Crystal record: Zr3NbAl2C2 (P-6m2)

Zr3NbAl2C2 was built from Zr3NbAl2C2 (P3m1; itself a constructed crystal) by rearranging the Zr and Nb atoms into a pattern of space group P-6m2.

r2SCAN: meta-GGA DFT (VASP), gave the structure
PBEsol: plane-wave DFT (VASP), relaxed for itself
MACE-MPA-0: machine-learned potential, relaxed for itself

Computing times, on virtual CPUs of a shared AMD EPYC server
Method | k-points | One run
r2SCAN (VASP) | 12×12×1 | not given
r2SCAN (GPAW) | 12×12×1 | 32 min on 8 CPUs
PBEsol (VASP) | 12×12×1 | not given
MS0 (VASP) | 12×12×1 | not given
MACE-MPA-0 | n/a | under 1 s on 1 CPU
PBEsol+DMFT (w2dynamics) | 12×12×1 | not given
One run is the wall time to compute the 16-atom cell from scratch, at fixed geometry with those k-points, plus any analysis of its bands, orbitals and charges, which differs between methods. DMFT's k-points and times are for primitive cells, which can have fewer atoms, and one run covers its bands and all the iterations of its loop.

The formation energy's elemental references include diamond-cubic C. The density of states is a broadened average over interpolated bands, and can be 20% or more from the value at the Fermi level itself. The k-mesh alone can make changes of about 3% in the density of states, so its trend here is hardly resolved.

Formation energy (eV/atom): r2SCAN gives −0.733, PBEsol gives −0.676, MACE-MPA-0 gives −0.655
Volume per atom (Å³): r2SCAN gives 16.57, PBEsol gives 16.24, MACE-MPA-0 gives 16.62
Bulk modulus (GPa): MACE-MPA-0 gives 134
Density of states within 0.4 eV of E_F (states/eV per atom): r2SCAN gives 0.37, PBEsol gives 0.42

It has no band gap in r2SCAN, and the states at the Fermi level are mainly Zr d and Nb d. Dynamical mean-field theory (PBEsol+DMFT in w2dynamics; U = 3 eV and J = 0.48 eV on Nb d) describes the paramagnet at 600 K. Such results depend on U and J. The paramagnet is a Fermi liquid. It has a mass enhancement of 1.0 and no large unscreened d moment.

At 0 K, MACE-MPA-0 finds no imaginary vibration in a supercell of 64 atoms. In r2SCAN another ordering, of space group P-3m1, lies 3 meV/atom lower.

data_Zr3NbAl2C2
_symmetry_space_group_name_H-M 'P-6m2'
_symmetry_Int_Tables_number 187
_cell_length_a 3.264
_cell_length_b 3.264
_cell_length_c 28.743
_cell_angle_alpha 90
_cell_angle_beta 90
_cell_angle_gamma 120
loop_
_atom_site_label
_atom_site_fract_x
_atom_site_fract_y
_atom_site_fract_z
C1 0.3333 0.6667 0.1279
C2 0.3333 0.6667 0.3831
Al1 0.6667 0.3333 0
Al2 0.6667 0.3333 0.5
Al3 0 0 0.2553
Zr1 0.6667 0.3333 0.338
Zr2 0.6667 0.3333 0.1726
Zr3 0 0 0.0835
Nb1 0 0 0.4246